Relaxed surfaces of YZr2N3 (P-3m1)

Miller indices refer to the conventional cell with roughly a = 3.3 Å, c = 8.1 Å. A slab's termination, or an adsorbate's site, needn't be the most stable one. Unless it was free, the lattice is the bulk crystal's, which may come from another functional.

A (01-12) slab with F added as an adsorbate (FN24Y8Zr16), relaxed in RPBE with the first 24 atoms held:
49
Lattice="6.6503 0 0 0 10.0099 0 0 0 22.504" pbc="T T F"
N 1.663 1.803 6.424
N 4.988 1.803 6.424
Y 0 9.99 6.439
Y 3.325 9.99 6.439
N 1.663 5.015 6.494
N 4.988 5.015 6.494
N 1.663 8.214 6.509
N 4.988 8.214 6.509
Zr 0 3.4 6.608
Zr 3.325 3.4 6.608
Zr 0 6.627 6.675
Zr 3.325 6.627 6.675
N 0 3.408 8.714
N 3.325 3.408 8.714
N 0 9.903 8.745
N 3.325 9.903 8.745
N 0 6.667 8.785
N 3.325 6.667 8.785
Y 1.663 1.624 8.855
Y 4.988 1.624 8.855
Zr 1.663 5.037 8.871
Zr 4.988 5.037 8.871
Zr 1.663 8.327 8.894
Zr 4.988 8.327 8.894
Zr 0 6.639 11.13
Zr 3.325 6.626 11.132
Zr 0 9.941 11.119
Zr 3.325 9.942 11.116
Y 0 3.361 11.164
Y 3.325 3.371 11.184
N 1.665 8.312 11.226
N 4.985 8.312 11.226
N 1.668 1.554 11.288
N 4.983 1.554 11.288
N 1.665 5.086 11.295
N 4.985 5.086 11.295
Zr 1.663 8.344 13.325
Zr 4.987 8.344 13.325
Zr 1.655 1.567 13.39
Zr 4.996 1.567 13.39
N 0 6.843 13.361
N 0 3.055 13.479
N 3.325 6.756 13.53
N 0 9.957 13.486
N 3.325 9.958 13.481
N 3.325 3.161 13.613
Y 1.603 4.985 13.764
Y 5.047 4.985 13.763
F 0.002 5.036 15.435

A (01-12) slab with F added as an adsorbate (FN24Y8Zr16), relaxed in RPBE with the first 24 atoms held:
49
Lattice="6.6503 0 0 0 10.0099 0 0 0 22.504" pbc="T T F"
N 1.663 1.803 6.424
N 4.988 1.803 6.424
Y 0 9.99 6.439
Y 3.325 9.99 6.439
N 1.663 5.015 6.494
N 4.988 5.015 6.494
N 1.663 8.214 6.509
N 4.988 8.214 6.509
Zr 0 3.4 6.608
Zr 3.325 3.4 6.608
Zr 0 6.627 6.675
Zr 3.325 6.627 6.675
N 0 3.408 8.714
N 3.325 3.408 8.714
N 0 9.903 8.745
N 3.325 9.903 8.745
N 0 6.667 8.785
N 3.325 6.667 8.785
Y 1.663 1.624 8.855
Y 4.988 1.624 8.855
Zr 1.663 5.037 8.871
Zr 4.988 5.037 8.871
Zr 1.663 8.327 8.894
Zr 4.988 8.327 8.894
Zr 0.015 6.637 11.126
Zr 3.309 6.637 11.125
Zr 3.327 9.942 11.126
Zr 6.648 9.942 11.127
Y 0.014 3.361 11.17
Y 3.311 3.362 11.17
N 1.663 5.092 11.23
N 1.662 8.309 11.235
N 4.988 8.315 11.235
N 1.663 1.555 11.3
N 4.987 1.556 11.296
N 4.987 5.079 11.276
Zr 1.662 8.327 13.339
Zr 4.987 8.345 13.335
Zr 1.663 1.56 13.403
Zr 4.987 1.585 13.402
N 6.637 6.776 13.447
N 3.338 6.774 13.453
N 0.004 9.958 13.489
N 3.321 9.957 13.489
N 3.34 3.133 13.562
N 6.635 3.129 13.558
Y 4.988 4.995 13.597
Y 1.663 4.967 13.898
F 1.606 5.122 15.95

A (01-12) slab with F added as an adsorbate (FN24Y8Zr16), relaxed in RPBE with the first 24 atoms held:
49
Lattice="6.6503 0 0 0 10.0099 0 0 0 22.504" pbc="T T F"
N 1.663 1.803 6.424
N 4.988 1.803 6.424
Y 0 9.99 6.439
Y 3.325 9.99 6.439
N 1.663 5.015 6.494
N 4.988 5.015 6.494
N 1.663 8.214 6.509
N 4.988 8.214 6.509
Zr 0 3.4 6.608
Zr 3.325 3.4 6.608
Zr 0 6.627 6.675
Zr 3.325 6.627 6.675
N 0 3.408 8.714
N 3.325 3.408 8.714
N 0 9.903 8.745
N 3.325 9.903 8.745
N 0 6.667 8.785
N 3.325 6.667 8.785
Y 1.663 1.624 8.855
Y 4.988 1.624 8.855
Zr 1.663 5.037 8.871
Zr 4.988 5.037 8.871
Zr 1.663 8.327 8.894
Zr 4.988 8.327 8.894
Y 0 3.348 11.145
Y 3.325 3.348 11.145
Zr 0.018 6.672 11.129
Zr 3.307 6.672 11.129
Zr 0.021 9.926 11.133
Zr 3.304 9.926 11.133
N 4.988 8.316 11.241
N 1.663 1.556 11.299
N 4.988 1.55 11.302
N 1.663 5.082 11.267
N 4.988 5.088 11.257
N 1.663 8.319 11.269
Zr 4.988 8.341 13.342
Zr 1.663 1.582 13.4
Zr 4.988 1.578 13.392
N 3.342 6.756 13.448
N 6.634 6.756 13.448
N 3.335 9.975 13.466
N 6.64 9.975 13.466
N 0.003 3.163 13.573
N 3.322 3.163 13.573
Y 1.663 4.991 13.578
Y 4.988 4.995 13.562
Zr 1.663 8.344 13.616
F 1.663 8.279 15.615
